Relaxed structures from a DFT study of interstitial H near the interface of Si4O5N2 on Si(001)

They can include metastable forms and reference structures, such as a clean host or a free molecule. Learned potentials proposed many of the starting structures, and made any amorphous part.

A periodic cell (H7N22O54Si154, charge +1), relaxed in r2SCAN:
237
Lattice="11.5491 0 0 0 11.5491 0 -0.5436 -0.5228 28.8671" pbc="T T T"
O 10.903 7.284 0.168
O 0.392 11.345 0.302
O 3.299 11.319 0.328
Si 10.297 11.41 0.499
Si 9.288 3.836 0.569
O 5.147 6.018 0.596
Si 4.941 11.246 0.628
Si 2.184 3.553 0.662
Si 4.567 7.528 0.656
Si 5.186 3.277 0.831
Si 9.459 7.44 1.007
Si 2.266 7.58 1.013
Si 1.841 11.345 1.121
Si 9.556 1.782 1.81
O 5.546 8.064 1.846
Si 5.467 5.229 2.039
Si 1.785 5.521 2.025
Si 9.548 9.573 1.959
Si 5.481 1.45 2.138
Si 1.831 1.819 2.236
Si 9.373 5.507 2.229
Si 5.529 9.656 2.287
Si 1.813 9.415 2.377
Si 7.58 1.714 3.26
Si 11.347 1.852 3.411
Si 7.386 5.597 3.416
Si 11.397 5.553 3.428
Si 7.613 9.646 3.387
Si 3.643 5.555 3.505
Si 11.334 9.448 3.512
Si 3.692 1.717 3.631
Si 3.683 9.56 3.738
Si 7.494 3.642 4.731
Si 7.497 7.604 4.699
Si 7.581 -0.071 4.814
Si 11.352 7.492 4.811
Si 11.359 11.441 4.78
Si 3.696 3.68 4.914
Si 11.375 3.697 4.858
Si 3.695 7.507 4.872
Si 3.638 11.441 5.051
Si 9.403 7.527 6.132
Si 9.474 -0.111 6.189
Si 1.743 3.677 6.235
Si 5.643 3.666 6.212
Si 9.411 3.695 6.16
Si 1.732 7.528 6.184
Si 5.641 7.55 6.177
Si 5.658 11.421 6.215
Si 1.663 11.429 6.251
Si 5.651 5.622 7.545
Si 9.417 5.624 7.536
Si 1.707 9.469 7.532
Si 5.623 9.476 7.542
Si 9.443 9.473 7.503
Si 1.724 1.775 7.61
Si 5.627 1.76 7.588
Si 9.453 1.788 7.567
Si 1.744 5.623 7.575
Si 3.683 1.747 8.914
Si 7.537 1.754 8.94
Si 3.702 5.631 8.907
Si 7.533 5.628 8.945
Si 11.352 5.629 8.92
Si 3.656 9.491 8.856
Si 7.541 9.487 8.905
Si 11.353 9.48 8.898
Si 11.364 1.774 8.953
Si 3.694 3.675 10.25
Si 3.67 7.596 10.242
Si -0.175 -0.167 10.306
Si 3.672 -0.178 10.27
Si 7.529 -0.164 10.318
Si -0.173 3.692 10.285
Si 7.52 3.679 10.27
Si -0.177 7.584 10.267
Si 7.533 7.581 10.275
Si 9.438 3.638 11.606
Si 1.778 3.659 11.618
Si 5.601 3.682 11.63
Si 1.754 7.574 11.633
Si 9.46 7.61 11.628
Si 5.588 7.664 11.607
Si 1.774 -0.191 11.662
Si 5.571 -0.169 11.659
Si 9.46 -0.162 11.686
Si 9.468 5.606 12.827
Si 5.543 5.698 12.843
Si 1.786 5.601 12.927
Si 1.782 1.74 13.016
Si 5.572 1.75 13.013
Si 9.442 1.764 13.054
Si 1.806 9.46 13.078
Si 5.617 9.521 13.117
Si 9.448 9.492 13.087
Si 7.519 5.782 14.05
Si -0.197 5.499 14.197
Si 3.698 5.694 14.305
Si -0.147 1.653 14.385
Si 7.484 1.694 14.397
Si 3.68 1.793 14.431
Si -0.147 9.424 14.404
Si 3.712 9.468 14.529
Si 7.554 9.625 14.529
Si 7.25 3.845 15.255
Si -0.115 7.37 15.546
Si 7.53 7.546 15.604
Si 0.051 3.627 15.651
Si 3.615 3.807 15.709
Si -0.188 -0.239 15.827
Si 3.721 -0.103 15.834
Si 3.739 7.49 15.88
Si 7.598 -0.025 16.094
H 10.248 3.245 16.5
Si 5.574 4.458 16.814
Si 9.49 7.086 16.785
Si 8.792 3.911 16.867
Si 1.699 6.899 16.948
Si 5.776 6.808 16.961
Si 1.736 0.17 17.051
H 1.716 1.669 17.065
Si 1.791 4.408 17.112
Si 5.546 -0.054 17.349
N 9.314 5.406 17.422
Si 9.663 -0.046 17.491
O 8.191 2.782 17.893
O 1.348 7.836 18.25
O 5.322 10.091 18.229
O 5.934 3.95 18.366
N 9.762 7.62 18.426
O 10.2 1.128 18.536
N 5.589 1.318 18.487
O 6.286 6.958 18.514
O 9.482 10.217 18.465
O 1.991 3.684 18.567
Si 6.774 2.598 18.701
Si 9.7 6.001 18.976
Si 1.809 -0.08 19.388
Si 9.374 8.927 19.438
O 11.129 5.426 19.467
O 3.391 8.632 19.587
Si 4.398 9.906 19.583
N 3.518 -0.145 19.657
Si 1.782 8.354 19.718
Si 4.489 1.27 19.86
Si 7.126 7.056 19.905
Si 10.828 1.309 20.05
N 1.009 1.471 19.96
N 7.783 8.663 20.017
Si 1.9 3.013 20.056
N 8.471 5.907 20.131
N 1.153 9.966 20.073
O 7.278 2.356 20.203
N 3.453 2.497 20.609
O 1.335 7.078 20.698
O 7.516 -0.295 20.815
Si 0.425 5.68 20.842
O 10.349 9.003 20.782
O 5.396 9.674 20.829
O 10.569 -0.031 20.905
O 10.089 2.479 20.899
H 6.123 6.825 20.942
O 1.299 4.269 20.984
Si 7 9.738 21.085
Si -0.131 10.178 21.206
Si 6.986 1.17 21.303
N 5.307 1.097 21.415
Si 8.99 5.629 21.751
N 10.725 5.849 22.04
H 2.814 0.536 22.131
Si 3.824 1.596 22.13
O 8.589 4.141 22.237
Si 9.218 2.657 22.287
O 7.965 1.633 22.501
O 8.076 6.695 22.552
O 7.314 9.268 22.613
O 0.517 10.374 22.685
Si 7.216 7.814 23.333
O 5.627 7.431 23.371
O 10.165 2.44 23.564
O 3.907 2.05 23.688
Si 10.942 6.151 23.733
H 1.18 4.658 23.777
O 10.789 7.737 24.074
Si 0.993 10.886 24.183
H 7.057 4.369 24.345
N 0.844 5.449 24.313
O 3.214 8.092 24.34
O 2.504 -0.082 24.396
O 9.62 5.526 24.457
O 0.047 0.558 24.637
Si 4.693 7.511 24.694
N 7.824 7.743 24.93
Si 3.56 1.028 24.954
Si 10.476 1.669 24.951
N 0.862 9.477 25.135
N 7.09 4.946 25.174
Si 8.365 6.076 25.33
Si 10.889 8.748 25.349
O 4.906 0.269 25.433
O 4.584 6.025 25.375
O 9.776 9.914 25.427
Si 2.184 8.498 25.549
O 9.196 0.922 25.604
N 5.366 8.616 25.828
O 10.993 2.791 25.979
Si 1.336 5.542 25.971
Si 7.047 8.828 26.046
N 7.262 10.55 26.029
O 3.009 1.933 26.174
Si 5.713 5.14 26.172
O 1.794 7.07 26.213
Si 8.89 11.014 26.244
O 2.462 4.459 26.396
Si 5.926 -0.083 26.664
O 10.862 7.908 26.724
O 2.945 9.374 26.663
N 5.081 3.667 26.799
Si 3.388 3.283 27.03
N -0.007 5.252 27.017
N 8.855 6.146 26.952
Si 4.441 9.099 27.179
O 6.485 1.296 27.31
Si -0.405 3.613 27.356
O 6.277 6.032 27.419
Si 10.445 6.504 27.432
O 7.444 8.376 27.562
O 9.222 11.007 27.835
Si 6.068 2.75 27.933
N 5.091 10.535 27.887
Si 7.61 6.789 27.955
O 0.711 2.826 28.208
O 4.367 7.886 28.228
O 9.875 3.588 28.322
O 7.417 3.449 28.486
H 1.2 7.303 28.527
N 3.179 2.989 28.745

A periodic cell (H7N22O54Si154, charge -1), relaxed in r2SCAN:
237
Lattice="11.5491 0 0 0 11.5491 0 -0.5436 -0.5228 28.8671" pbc="T T T"
O 10.911 7.28 0.168
O 0.392 11.341 0.29
O 3.3 11.313 0.319
Si 10.297 11.415 0.489
Si 2.194 3.546 0.649
Si 9.298 3.833 0.567
O 5.145 6.009 0.587
Si 4.566 7.519 0.648
Si 4.942 11.235 0.629
Si 5.198 3.27 0.827
Si 9.464 7.437 1.004
Si 2.265 7.574 1.009
Si 1.841 11.34 1.113
Si 9.556 1.78 1.807
O 5.549 8.057 1.832
Si 9.543 9.573 1.949
Si 5.466 5.223 2.035
Si 1.783 5.511 2.014
Si 5.481 1.442 2.132
Si 1.829 1.816 2.224
Si 9.37 5.505 2.225
Si 5.524 9.647 2.287
Si 1.808 9.41 2.369
Si 7.578 1.708 3.259
Si 11.346 1.847 3.407
Si 11.395 5.545 3.422
Si 7.382 5.592 3.414
Si 7.608 9.641 3.383
Si 3.638 5.544 3.497
Si 11.328 9.445 3.504
Si 3.687 1.712 3.623
Si 3.676 9.551 3.733
Si 7.486 3.637 4.731
Si 7.489 7.597 4.698
Si 7.573 -0.079 4.812
Si 11.344 7.487 4.803
Si 11.351 11.436 4.776
Si 3.687 3.672 4.909
Si 11.368 3.69 4.856
Si 3.684 7.496 4.864
Si 3.627 11.435 5.041
Si 9.396 7.52 6.129
Si 1.735 3.67 6.233
Si 5.631 3.659 6.209
Si 9.403 3.688 6.16
Si 1.723 7.521 6.178
Si 5.626 7.541 6.17
Si 1.655 11.423 6.246
Si 5.643 11.415 6.208
Si 9.466 11.43 6.187
Si 5.635 5.615 7.542
Si 9.406 5.619 7.536
Si 1.696 9.462 7.526
Si 5.598 9.468 7.53
Si 9.431 9.465 7.503
Si 1.71 1.767 7.607
Si 5.611 1.753 7.584
Si 9.441 1.779 7.567
Si 1.732 5.617 7.571
Si 3.666 1.74 8.914
Si 7.518 1.747 8.936
Si 3.685 5.623 8.908
Si 7.517 5.621 8.941
Si 11.342 5.623 8.921
Si 3.637 9.483 8.859
Si 7.513 9.476 8.886
Si 11.346 9.474 8.896
Si 11.351 1.768 8.954
Si 3.647 7.588 10.246
Si -0.187 -0.175 10.306
Si 3.65 -0.184 10.275
Si 7.498 -0.181 10.301
Si -0.188 3.687 10.287
Si 3.67 3.666 10.251
Si 7.503 3.672 10.266
Si -0.185 7.58 10.268
Si 7.505 7.579 10.264
Si 9.419 3.641 11.603
Si 1.759 3.65 11.628
Si 5.58 3.678 11.622
Si 5.564 7.648 11.61
Si 9.436 7.61 11.604
Si 1.758 -0.184 11.679
Si 5.55 -0.169 11.662
Si 9.428 -0.177 11.655
Si 1.739 7.549 11.652
Si 9.454 5.625 12.812
Si 5.497 5.683 12.851
Si 1.747 1.743 13.046
Si 9.415 1.737 13.014
Si 5.541 1.755 13.014
Si 1.744 5.577 12.959
Si 1.795 9.454 13.08
Si 5.596 9.514 13.114
Si 9.435 9.486 13.065
Si 7.49 5.768 14.017
Si -0.244 5.427 14.207
Si 3.666 5.631 14.334
Si -0.213 1.688 14.373
Si 7.469 1.74 14.365
Si 3.664 1.842 14.449
Si -0.166 9.396 14.395
Si 3.699 9.444 14.544
Si 7.545 9.622 14.511
Si 7.333 3.87 15.289
Si -0.119 7.333 15.518
Si 7.505 7.533 15.569
Si -0.24 3.588 15.731
Si -0.184 -0.24 15.781
Si 3.738 -0.089 15.806
Si 3.543 3.805 15.822
Si 3.699 7.444 15.886
Si 7.623 0.004 16.041
Si 9.11 3.852 16.707
Si 9.474 7.075 16.732
Si 5.609 4.423 16.786
Si 5.762 6.779 16.937
Si 1.745 0.19 17.003
H 1.682 1.686 16.987
Si 1.658 6.81 16.971
Si 5.587 -0.019 17.309
Si 1.568 4.293 17.287
N 9.315 5.422 17.4
Si 9.695 -0.004 17.458
O 8.333 2.751 17.75
H 0.368 4.227 18.185
O 1.36 7.862 18.232
O 5.386 10.126 18.205
O 6.077 3.958 18.339
N 5.682 1.351 18.447
N 9.705 7.67 18.363
O 10.293 1.142 18.511
O 2.5 3.563 18.536
O 6.269 6.983 18.498
O 9.451 10.284 18.456
Si 6.939 2.607 18.592
Si 9.668 6.054 18.927
Si 1.876 -0.022 19.341
Si 9.367 8.968 19.389
O 11.091 5.623 19.521
O 3.431 8.691 19.546
Si 4.446 9.96 19.543
N 3.589 -0.08 19.612
Si 1.82 8.403 19.675
Si 4.584 1.332 19.824
N 1.103 1.528 19.93
Si 7.121 7.076 19.874
Si 10.928 1.37 20.007
Si 2.051 3.054 20.013
N 7.794 8.674 20.012
N 1.209 10.023 20.045
O 7.456 2.314 20.096
N 8.467 5.944 20.119
N 3.541 2.495 20.688
O 1.39 7.155 20.71
O 10.373 9.066 20.721
O 7.617 -0.315 20.814
Si 0.472 5.758 20.819
O 5.422 9.726 20.814
O 10.651 0.046 20.895
O 10.202 2.545 20.874
O 1.366 4.35 20.859
H 6.135 6.862 20.935
Si 7.026 9.749 21.072
Si 7.111 1.178 21.223
Si -0.092 10.223 21.151
N 5.439 1.128 21.367
Si 9.034 5.659 21.712
N 10.773 5.871 22.049
H 3.033 0.408 22.14
Si 3.951 1.55 22.119
Si 9.303 2.691 22.237
O 8.653 4.166 22.211
O 8.066 1.652 22.44
O 8.117 6.689 22.571
O 7.317 9.267 22.61
O 0.527 10.37 22.665
Si 7.237 7.811 23.316
O 5.649 7.416 23.373
O 10.219 2.467 23.547
O 3.981 2.017 23.685
H 1.277 4.736 23.741
Si 10.964 6.149 23.731
O 10.793 7.733 24.092
Si 1 10.883 24.154
H 7.077 4.378 24.334
N 0.868 5.455 24.323
O 3.231 8.083 24.339
O 2.505 -0.077 24.39
O 9.656 5.518 24.479
O 0.051 0.548 24.633
Si 4.712 7.504 24.688
Si 3.58 1.018 24.938
Si 10.489 1.674 24.924
N 7.838 7.743 24.925
N 0.877 9.477 25.124
N 7.112 4.944 25.171
Si 8.388 6.079 25.319
O 4.904 0.238 25.448
O 4.601 6.018 25.374
Si 10.906 8.751 25.352
O 9.791 9.915 25.435
Si 2.198 8.499 25.542
O 9.199 0.925 25.569
N 5.381 8.61 25.826
O 10.988 2.783 25.98
Si 1.355 5.546 25.974
Si 7.063 8.824 26.037
N 7.274 10.547 26.027
O 3.029 1.938 26.152
Si 5.735 5.136 26.166
O 1.815 7.076 26.224
Si 8.9 11.024 26.229
O 2.482 4.466 26.404
Si 5.934 -0.097 26.669
O 10.881 7.918 26.736
O 2.962 9.379 26.652
N 5.099 3.663 26.794
N 8.87 6.151 26.947
Si 3.404 3.279 27.02
N 0.007 5.254 27.014
Si 4.454 9.09 27.174
O 6.489 1.287 27.309
Si -0.395 3.612 27.348
O 6.293 6.026 27.418
Si 10.459 6.508 27.429
O 7.454 8.375 27.556
O 9.229 11.037 27.822
Si 6.08 2.745 27.929
Si 7.625 6.788 27.949
N 5.106 10.519 27.894
O 0.73 2.823 28.187
O 4.365 7.871 28.215
O 9.899 3.593 28.334
O 7.438 3.439 28.465
H 1.205 7.297 28.521
N 3.192 2.978 28.734

A periodic cell (H7N22O54Si154, charge -1), relaxed in r2SCAN:
237
Lattice="11.5491 0 0 0 11.5491 0 -0.5436 -0.5228 28.8671" pbc="T T T"
O 10.911 7.279 0.163
O 3.311 11.332 0.323
O 0.4 11.355 0.299
Si 10.305 11.417 0.499
Si 2.2 3.559 0.644
Si 9.301 3.843 0.567
O 5.156 6.025 0.593
Si 4.954 11.253 0.619
Si 4.58 7.536 0.653
Si 5.199 3.283 0.819
Si 9.466 7.446 0.997
Si 2.278 7.592 1.007
Si 1.852 11.356 1.116
Si 9.566 1.79 1.809
O 5.55 8.07 1.85
Si 5.474 5.233 2.036
Si 1.797 5.529 2.013
Si 9.557 9.578 1.956
Si 5.491 1.458 2.13
Si 1.843 1.832 2.227
Si 9.378 5.518 2.225
Si 5.537 9.666 2.284
Si 1.825 9.427 2.372
Si 7.588 1.725 3.26
Si 11.359 1.864 3.406
Si 7.391 5.606 3.416
Si 11.407 5.564 3.419
Si 7.621 9.656 3.385
Si 3.651 5.564 3.501
Si 11.345 9.46 3.507
Si 3.703 1.729 3.626
Si 3.692 9.574 3.737
Si 7.501 3.653 4.733
Si 7.502 7.614 4.7
Si 7.587 -0.062 4.815
Si 11.362 7.504 4.804
Si 11.368 11.454 4.777
Si 3.703 3.691 4.912
Si 11.384 3.709 4.852
Si 3.703 7.519 4.869
Si 3.646 11.455 5.05
Si 9.415 7.541 6.128
Si 9.483 -0.098 6.188
Si 1.75 3.69 6.233
Si 5.648 3.679 6.214
Si 9.422 3.707 6.157
Si 1.74 7.542 6.182
Si 5.645 7.564 6.181
Si 5.663 11.434 6.22
Si 1.671 -0.105 6.251
Si 5.656 5.636 7.548
Si 9.431 5.639 7.529
Si 1.713 9.484 7.532
Si 9.452 9.487 7.504
Si 1.728 1.79 7.611
Si 5.632 1.776 7.594
Si 9.462 1.802 7.567
Si 1.751 5.637 7.573
Si 5.623 9.49 7.55
Si 3.685 1.765 8.921
Si 7.546 1.773 8.941
Si 3.703 5.646 8.911
Si 7.549 5.644 8.936
Si 11.361 5.644 8.921
Si 3.653 9.508 8.868
Si 7.548 9.501 8.905
Si 11.362 9.497 8.902
Si 11.37 1.792 8.959
Si 3.666 -0.156 10.283
Si -0.169 -0.149 10.312
Si 7.537 -0.147 10.317
Si -0.167 3.711 10.293
Si 3.692 3.694 10.258
Si 7.541 3.703 10.266
Si -0.168 7.599 10.27
Si 3.665 7.609 10.251
Si 7.548 7.591 10.271
Si 1.778 3.676 11.636
Si 5.616 3.713 11.611
Si 9.448 3.661 11.621
Si 9.473 7.621 11.632
Si 5.598 7.673 11.593
Si 1.769 -0.156 11.688
Si 5.577 -0.144 11.655
Si 9.464 -0.139 11.688
Si 1.751 7.576 11.654
Si 9.491 5.631 12.85
Si 5.541 5.717 12.842
Si 5.591 1.79 12.99
Si 1.754 5.605 12.966
Si 1.753 1.773 13.059
Si 9.458 1.78 13.063
Si 1.806 9.478 13.083
Si 5.638 9.529 13.094
Si 9.46 9.509 13.081
Si 7.519 5.795 14.04
Si -0.208 5.457 14.27
Si 3.695 5.699 14.307
Si 7.49 1.74 14.384
Si 3.707 1.841 14.397
Si -0.147 9.451 14.416
Si -0.171 1.718 14.456
Si 3.738 9.468 14.5
Si 7.565 9.648 14.519
Si 7.322 3.88 15.282
Si -0.118 7.39 15.543
Si 7.532 7.567 15.59
Si 3.822 -0.076 15.737
Si 3.605 3.821 15.728
Si -0.134 -0.211 15.841
Si -0.266 3.622 15.855
Si 3.731 7.499 15.879
Si 7.657 0.006 16.07
Si 9.048 3.875 16.76
Si 5.604 4.462 16.791
Si 9.487 7.102 16.785
Si 5.778 6.814 16.944
Si 1.872 0.13 16.958
H 1.822 1.637 17.012
Si 1.685 6.89 16.955
Si 1.712 4.387 17.074
Si 5.596 -0.036 17.309
N 9.293 5.444 17.415
Si 9.711 -0.013 17.521
O 8.228 2.808 17.767
O 5.345 10.12 18.194
O 5.978 3.965 18.342
O 1.37 7.784 18.293
N 5.619 1.342 18.427
N 9.769 7.647 18.421
O 6.295 6.965 18.497
O 9.409 10.241 18.458
O 10.041 1.207 18.581
Si 6.844 2.612 18.615
O 2.022 3.776 18.566
H 0.179 -0.252 18.819
Si 9.71 6.018 18.955
Si 1.654 -0.11 19.276
Si 9.374 8.951 19.431
O 11.137 5.449 19.47
O 3.465 8.601 19.515
Si 4.381 9.949 19.534
N 3.478 -0.125 19.597
Si 1.86 8.322 19.747
Si 4.476 1.269 19.782
N 1.044 1.56 19.915
Si 7.135 7.059 19.884
Si 10.892 1.277 20.003
Si 1.926 3.048 20.031
N 7.784 8.66 20.017
O 7.349 2.342 20.119
N 8.486 5.923 20.125
N 1.287 9.874 20.204
N 3.49 2.53 20.569
O 1.409 7.038 20.728
O 7.546 -0.302 20.798
Si 0.457 5.682 20.831
O 10.35 9.03 20.769
O 5.388 9.713 20.793
O 10.145 2.454 20.896
H 6.138 6.817 20.928
O 10.661 -0.015 20.962
O 1.327 4.287 21
Si 6.986 9.749 21.053
Si 7.013 1.181 21.228
Si -0.073 10.156 21.203
N 5.334 1.109 21.342
Si 9.013 5.629 21.728
N 10.745 5.867 22.034
H 2.843 0.548 22.094
Si 3.856 1.605 22.06
Si 9.249 2.64 22.239
O 8.634 4.139 22.221
O 7.968 1.648 22.45
O 8.091 6.672 22.569
O 7.29 9.263 22.593
O 0.495 10.332 22.735
Si 7.221 7.81 23.304
O 5.633 7.415 23.371
O 3.947 2.04 23.642
O 10.154 2.428 23.562
H 1.289 4.761 23.719
Si 10.96 6.159 23.715
O 10.805 7.743 24.085
Si 1.001 10.885 24.183
H 7.077 4.38 24.332
N 0.861 5.46 24.312
O 2.516 -0.08 24.386
O 3.221 8.093 24.352
O 9.653 5.532 24.47
O 0.066 0.561 24.667
Si 4.702 7.513 24.688
Si 3.583 1.037 24.904
Si 10.482 1.669 24.938
N 7.831 7.749 24.912
N 7.109 4.952 25.164
N 0.879 9.489 25.17
Si 8.384 6.088 25.309
O 4.917 0.271 25.422
O 4.596 6.029 25.381
Si 10.909 8.754 25.352
O 9.786 9.911 25.44
O 9.207 0.924 25.612
Si 2.195 8.502 25.563
N 5.379 8.621 25.82
O 10.985 2.795 25.976
Si 1.349 5.547 25.963
Si 7.062 8.833 26.024
N 7.273 10.555 26.022
O 3.037 1.947 26.132
Si 5.734 5.145 26.161
O 1.815 7.072 26.233
Si 8.901 11.017 26.242
O 2.478 4.467 26.395
Si 5.935 -0.078 26.648
O 10.877 7.915 26.733
O 2.964 9.37 26.679
N 5.101 3.673 26.79
N 8.866 6.155 26.939
Si 3.406 3.284 27.005
N 0.006 5.256 27.01
Si 4.465 9.102 27.175
O 6.495 1.299 27.302
Si -0.396 3.617 27.344
O 6.293 6.031 27.416
Si 10.456 6.507 27.422
O 7.454 8.383 27.545
O 9.222 11.01 27.839
Si 6.083 2.755 27.921
Si 7.625 6.797 27.94
N 5.108 10.542 27.882
O 0.724 2.829 28.194
O 4.403 7.892 28.23
O 9.897 3.603 28.331
O 7.436 3.448 28.474
H 1.208 7.318 28.523
N 3.195 2.987 28.724

A periodic cell (H7N22O54Si154, charge -1), relaxed in r2SCAN:
237
Lattice="11.5491 0 0 0 11.5491 0 -0.5436 -0.5228 28.8671" pbc="T T T"
O 10.913 7.267 0.158
O 0.402 11.339 0.3
O 3.311 11.313 0.327
Si 10.307 11.404 0.504
Si 9.303 3.828 0.557
O 5.159 6.011 0.593
Si 4.954 11.241 0.628
Si 2.204 3.553 0.671
Si 4.581 7.522 0.653
Si 5.196 3.27 0.825
Si 9.47 7.432 0.998
Si 2.281 7.574 1.014
Si 1.852 11.34 1.122
Si 9.568 1.776 1.807
O 5.559 8.057 1.842
Si 5.478 5.221 2.038
Si 1.802 5.517 2.032
Si 9.559 9.562 1.959
Si 5.491 1.445 2.135
Si 1.845 1.813 2.238
Si 9.387 5.499 2.22
Si 5.54 9.649 2.288
Si 1.824 9.409 2.377
Si 7.591 1.704 3.261
Si 11.357 1.841 3.411
Si 11.407 5.543 3.428
Si 7.399 5.584 3.414
Si 7.624 9.634 3.389
Si 3.659 5.546 3.511
Si 11.344 9.436 3.513
Si 3.704 1.704 3.635
Si 3.694 9.549 3.74
Si 7.503 3.63 4.733
Si 7.505 7.59 4.702
Si 7.589 -0.084 4.817
Si 11.358 7.481 4.813
Si 11.366 11.428 4.783
Si 3.704 3.667 4.916
Si 11.38 3.684 4.857
Si 3.704 7.497 4.878
Si 3.646 11.428 5.055
Si 9.411 7.513 6.138
Si 1.746 3.66 6.232
Si 5.651 3.65 6.213
Si 9.418 3.68 6.164
Si 1.738 7.513 6.188
Si 5.649 7.537 6.185
Si 5.665 11.405 6.222
Si 9.481 11.423 6.194
Si 1.67 11.412 6.255
Si 5.657 5.604 7.548
Si 9.422 5.609 7.542
Si 1.711 9.452 7.54
Si 9.447 9.459 7.513
Si 5.633 1.746 7.593
Si 1.724 1.76 7.611
Si 9.458 1.773 7.573
Si 1.743 5.603 7.573
Si 5.627 9.462 7.553
Si 3.682 1.732 8.914
Si 7.542 1.739 8.948
Si 3.701 5.604 8.899
Si 11.356 5.608 8.928
Si 3.656 9.473 8.87
Si 7.544 9.47 8.917
Si 11.358 9.464 8.91
Si 11.367 1.758 8.962
Si 7.538 5.607 8.952
Si 3.666 7.56 10.237
Si -0.176 -0.181 10.319
Si 3.662 -0.185 10.278
Si 7.53 -0.179 10.328
Si -0.173 3.673 10.299
Si 3.691 3.657 10.252
Si 7.53 3.66 10.284
Si -0.174 7.562 10.277
Si 7.537 7.558 10.283
Si 1.781 3.643 11.629
Si 9.443 3.61 11.633
Si 5.598 3.655 11.626
Si 1.762 7.543 11.641
Si 5.579 7.62 11.6
Si 9.464 7.578 11.64
Si 1.769 -0.18 11.684
Si 5.563 -0.178 11.66
Si 9.459 -0.175 11.7
Si 9.494 5.581 12.854
Si 5.552 5.659 12.851
Si 5.573 1.738 13.025
Si 1.767 5.575 12.952
Si 1.742 1.749 13.057
Si 9.444 1.734 13.089
Si 1.814 9.445 13.063
Si 5.593 9.486 13.081
Si 9.444 9.465 13.083
Si 7.527 5.691 14.062
Si -0.189 5.416 14.254
Si 3.702 5.665 14.303
Si 7.472 1.655 14.414
Si 3.673 1.801 14.432
Si -0.129 9.4 14.38
Si -0.169 1.678 14.463
Si 3.712 9.466 14.531
Si 7.506 9.573 14.479
Si 7.365 3.787 15.345
Si -0.106 7.355 15.51
Si 7.525 7.506 15.55
Si 3.62 3.801 15.738
Si 3.725 -0.089 15.842
Si -0.201 11.261 15.799
Si -0.243 3.602 15.85
Si 3.742 7.47 15.866
Si 7.606 -0.135 16.034
H 9.579 1.517 16.56
Si 9.49 7.104 16.736
Si 9.114 3.84 16.815
Si 5.624 4.428 16.808
Si 5.792 6.786 16.936
Si 1.694 6.881 16.932
Si 1.717 0.176 17.023
H 1.685 1.675 17.016
Si 1.72 4.371 17.063
Si 5.592 -0.045 17.314
Si 9.672 0.181 17.379
N 9.311 5.462 17.403
O 8.319 2.917 17.974
O 1.386 7.851 18.234
O 5.347 10.11 18.216
O 5.96 3.956 18.379
N 9.747 7.71 18.362
O 9.445 10.385 18.422
N 5.689 1.334 18.468
O 6.298 6.995 18.49
O 10.301 1.134 18.646
O 2.006 3.713 18.552
Si 6.885 2.65 18.682
Si 9.709 6.085 18.924
Si 9.377 9.066 19.33
Si 1.844 -0.023 19.367
O 11.141 5.52 19.448
N 3.561 -0.087 19.631
O 3.419 8.68 19.587
Si 4.426 9.956 19.564
Si 1.808 8.4 19.69
Si 4.557 1.32 19.818
Si 7.16 7.132 19.859
N 1.077 1.511 20.007
Si 1.943 3.057 20.038
N 7.801 8.74 19.971
Si 10.895 1.342 20.115
N 8.501 5.99 20.113
N 1.19 10.015 20.055
O 7.328 2.393 20.211
N 3.51 2.55 20.587
O 1.359 7.137 20.697
O 10.357 9.079 20.701
Si 0.45 5.735 20.81
O 5.418 9.737 20.825
O 7.567 -0.255 20.856
H 6.174 6.917 20.921
O 10.654 0.042 21.048
O 10.16 2.53 20.958
O 1.332 4.329 20.963
Si 7.026 9.782 21.062
Si -0.099 10.2 21.183
Si 7.026 1.214 21.3
N 5.347 1.133 21.399
Si 9.015 5.674 21.711
N 10.751 5.884 22.026
H 2.845 0.567 22.101
Si 3.859 1.625 22.088
O 8.614 4.193 22.225
Si 9.239 2.707 22.294
O 7.982 1.689 22.518
O 8.104 6.706 22.569
O 7.323 9.28 22.596
O 0.571 10.285 22.681
Si 7.229 7.831 23.309
O 5.639 7.44 23.368
O 10.152 2.502 23.608
O 3.928 2.055 23.668
H 1.26 4.735 23.722
Si 10.959 6.164 23.712
O 10.804 7.747 24.079
Si 1.009 10.868 24.15
H 7.064 4.401 24.315
N 0.86 5.459 24.305
O 3.223 8.095 24.347
O 2.511 -0.079 24.385
O 9.652 5.539 24.467
O 0.038 0.541 24.567
Si 4.707 7.518 24.687
Si 3.574 1.035 24.923
Si 10.497 1.666 24.937
N 7.831 7.756 24.918
N 7.106 4.954 25.16
N 0.877 9.487 25.156
Si 8.381 6.091 25.307
O 4.912 0.268 25.426
O 4.598 6.03 25.371
Si 10.906 8.752 25.352
O 9.787 9.91 25.441
O 9.225 0.923 25.618
Si 2.193 8.498 25.557
N 5.378 8.622 25.825
O -0.49 2.747 25.99
Si 1.346 5.54 25.959
Si 7.06 8.833 26.034
N 7.274 10.556 26.026
O 3.028 1.937 26.154
Si 5.731 5.144 26.16
O 1.809 7.067 26.221
Si 8.903 11.016 26.247
O 2.473 4.46 26.394
Si 5.932 -0.081 26.655
O 10.88 7.906 26.727
O 2.959 9.367 26.675
N 5.095 3.672 26.792
N 8.863 6.153 26.937
Si 3.401 3.281 27.017
N 0.001 5.242 27.002
Si 4.458 9.097 27.179
O 6.492 1.298 27.301
Si -0.387 3.601 27.348
O 6.29 6.03 27.413
Si 10.454 6.497 27.419
O 7.452 8.38 27.553
O 9.225 11.002 27.841
Si 6.075 2.751 27.926
Si 7.623 6.792 27.943
N 5.104 10.536 27.885
O 0.714 2.832 28.233
O 4.389 7.881 28.227
O 9.871 3.573 28.286
O 7.423 3.447 28.487
H 1.211 7.287 28.528
N 3.19 2.984 28.734
